Relaxed structures: Fd-3m MgCu2(111) on Ima2 Sr2In2O5(100)

5 cells of MgCu2(111) on 3 of Sr2In2O5(100), with [1-21] along [01-1]; the film is strained by +3.6% and −2.1% in the plane and −0.3% along its normal. The learned potential PET-MAD placed the film on the substrate, for up to three pairs of terminations. DFT then relaxed up to 6 Å on each side of the interface, with the rest of the substrate held and the rest of the film rigid, and the same atoms of each slab alone.

The strained slab of Fd-3m MgCu2(111) alone (60 Cu and 30 Mg atoms), relaxed in r2SCAN+rVV10:
90
Lattice="5.8194 6.0588 0 -11.6388 6.0588 0 0 0 24" pbc="T T F"
Cu -0.069 0.307 6.897
Cu -1.787 2.082 6.885
Cu -5.86 3.338 6.898
Cu 2.867 3.293 6.885
Cu -3.56 3.943 6.896
Cu -1.204 4.549 6.899
Cu 1.095 5.155 6.897
Cu -5.279 5.717 6.884
Cu 3.452 5.761 6.898
Cu -0.625 6.929 6.885
Cu -9.351 6.973 6.899
Cu -7.052 7.579 6.896
Cu -4.696 8.184 6.899
Cu -2.397 8.789 6.896
Cu -4.116 10.564 6.884
Mg 0.533 2.708 8.172
Mg -7.614 5.132 8.167
Mg -2.959 6.343 8.171
Mg 1.696 7.556 8.167
Mg -6.451 9.979 8.169
Cu -2.184 3.482 8.79
Cu 2.472 4.695 8.79
Cu -10.331 5.905 8.791
Cu -5.676 7.118 8.79
Cu -1.02 8.331 8.79
Mg -4.898 4.282 9.299
Mg -0.242 5.495 9.299
Mg 4.412 6.705 9.299
Mg -8.389 7.917 9.299
Mg -3.734 9.13 9.299
Cu -3.158 2.435 10.747
Cu -0.825 3.048 10.745
Cu 1.498 3.647 10.747
Cu 3.831 4.259 10.745
Cu -8.972 5.472 10.746
Cu -6.649 6.071 10.747
Cu -4.316 6.683 10.745
Cu -1.994 7.282 10.747
Cu 0.339 7.895 10.745
Cu -5.485 10.917 10.747
Cu 0.921 1.232 10.753
Cu -2.571 4.867 10.753
Cu 2.085 6.078 10.754
Cu -6.062 8.502 10.753
Cu -1.407 9.714 10.754
Mg -4.899 4.263 12.262
Mg -0.244 5.475 12.262
Mg 4.412 6.687 12.262
Mg -8.391 7.899 12.262
Mg -3.735 9.11 12.262
Cu 0.533 2.622 12.738
Cu -7.614 5.045 12.738
Cu -2.958 6.257 12.738
Cu 1.697 7.469 12.738
Cu -6.45 9.892 12.738
Mg -2.18 3.413 13.202
Mg 2.475 4.624 13.202
Mg -10.327 5.836 13.202
Mg -5.672 7.048 13.202
Mg -1.016 8.26 13.202
Cu -0.436 1.591 14.72
Cu 1.896 2.202 14.719
Cu -4.506 2.804 14.722
Cu 0.149 4.016 14.722
Cu -6.252 4.625 14.719
Cu -3.928 5.226 14.72
Cu 4.805 5.228 14.722
Cu -1.596 5.837 14.719
Cu -7.998 6.44 14.722
Cu 0.728 6.438 14.72
Cu 3.059 7.049 14.719
Cu -3.342 7.651 14.722
Cu -7.419 8.861 14.72
Cu -5.088 9.473 14.719
Cu -2.764 10.073 14.72
Mg -2.182 3.423 16.194
Mg 2.474 4.635 16.194
Mg -10.329 5.847 16.194
Mg -5.673 7.059 16.194
Mg -1.018 8.27 16.194
Cu -4.896 4.188 16.704
Cu -0.24 5.4 16.704
Cu 4.415 6.612 16.704
Cu -8.387 7.824 16.704
Cu -3.732 9.035 16.704
Mg 0.537 2.566 17.103
Mg -7.61 4.989 17.103
Mg -2.954 6.201 17.103
Mg 1.701 7.413 17.103
Mg -6.446 9.836 17.103
